Relaxed structures from a DFT study of the gas-phase reaction Al(CH3CH(CH3)O)(CH3)2 + Si(NH2)(OSiH3)3 → Al(NHSi(OSiH3)3)(CH3)2 + CH3CH(CH3)OH; second reactant: a molecular model of an amino group on oxide, surface modeled: silicon oxynitride

They can include metastable forms and fragments. Learned potentials proposed many of the starting structures.

A free molecule (11 H, 1 N, 3 O and 4 Si atoms, singlet), relaxed in ωB97X-D3(BJ):
19
pbc="F F F"
N -1.297 -1.233 1.623
H -1.598 -2.181 1.467
H -1.751 -0.812 2.418
Si -0.713 -0.307 0.328
O 0.72 0.401 0.68
Si 1.998 -0.115 1.581
H 3.196 0.643 1.145
H 1.746 0.141 3.021
H 2.226 -1.569 1.374
O -0.508 -1.33 -0.92
Si 0.545 -1.422 -2.178
H 1.944 -1.429 -1.677
H 0.272 -2.682 -2.91
H 0.362 -0.263 -3.089
O -1.701 0.921 -0.074
Si -1.415 2.461 -0.58
H -0.398 2.469 -1.663
H -0.936 3.297 0.55
H -2.692 3.012 -1.094

A free molecule (1 Al, 2 C, 16 H, 1 N, 3 O and 4 Si atoms, singlet), relaxed in ωB97X-D3(BJ):
27
pbc="F F F"
Al -1.192 -1.475 0.417
C -2.608 -0.215 -0.052
H -3.073 -0.514 -1.009
H -3.413 -0.198 0.702
H -2.251 0.819 -0.187
C -1.501 -3.306 1.009
H -1.71 -3.965 0.147
H -2.374 -3.377 1.68
H -0.634 -3.732 1.539
N 0.486 -0.985 -0.062
H 1.232 -1.666 -0.062
Si 0.959 0.637 -0.016
O 0.503 1.478 -1.34
Si 0.15 0.968 -2.862
H -1.132 0.219 -2.882
H 0.034 2.168 -3.725
H 1.23 0.088 -3.38
O 0.224 1.377 1.253
Si -0.615 0.869 2.548
H -1.872 1.633 2.695
H 0.201 0.947 3.782
H -0.99 -0.585 2.395
O 2.574 0.781 0.143
Si 3.684 1.787 -0.534
H 3.4 3.198 -0.171
H 3.667 1.651 -2.014
H 5.019 1.398 -0.018

The reactants' complex (1 Al, 5 C, 24 H, 1 N, 4 O and 4 Si atoms, singlet), relaxed in ωB97X-D3(BJ):
39
pbc="F F F"
Al 1.379 0.695 0.001
C 1.642 1.61 1.723
H 0.733 1.626 2.347
H 1.956 2.66 1.577
H 2.435 1.135 2.326
C 2.818 0.818 -1.338
H 2.523 0.411 -2.322
H 3.142 1.862 -1.498
H 3.721 0.263 -1.028
C 1.712 -2.686 -0.937
H 0.984 -2.809 -1.75
H 2.526 -2.04 -1.302
H 2.134 -3.677 -0.704
C 1.06 -2.076 0.304
H 0.248 -2.751 0.636
C 2.077 -1.958 1.441
H 2.473 -2.948 1.719
H 1.625 -1.5 2.331
H 2.935 -1.336 1.131
O 0.467 -0.819 0.014
N -0.114 1.804 -0.829
H 0.036 1.814 -1.836
H 0.026 2.756 -0.499
Si -1.742 1.223 -0.434
O -1.801 0.776 1.108
Si -1.724 -0.637 1.968
H -1.934 -1.812 1.096
H -0.466 -0.729 2.735
H -2.853 -0.564 2.934
O -2.733 2.491 -0.629
Si -4.115 2.976 0.131
H -4.937 1.794 0.495
H -3.771 3.741 1.355
H -4.864 3.844 -0.808
O -2.114 0.064 -1.479
Si -1.484 -1.228 -2.286
H -0.163 -0.867 -2.855
H -1.414 -2.43 -1.43
H -2.423 -1.495 -3.406
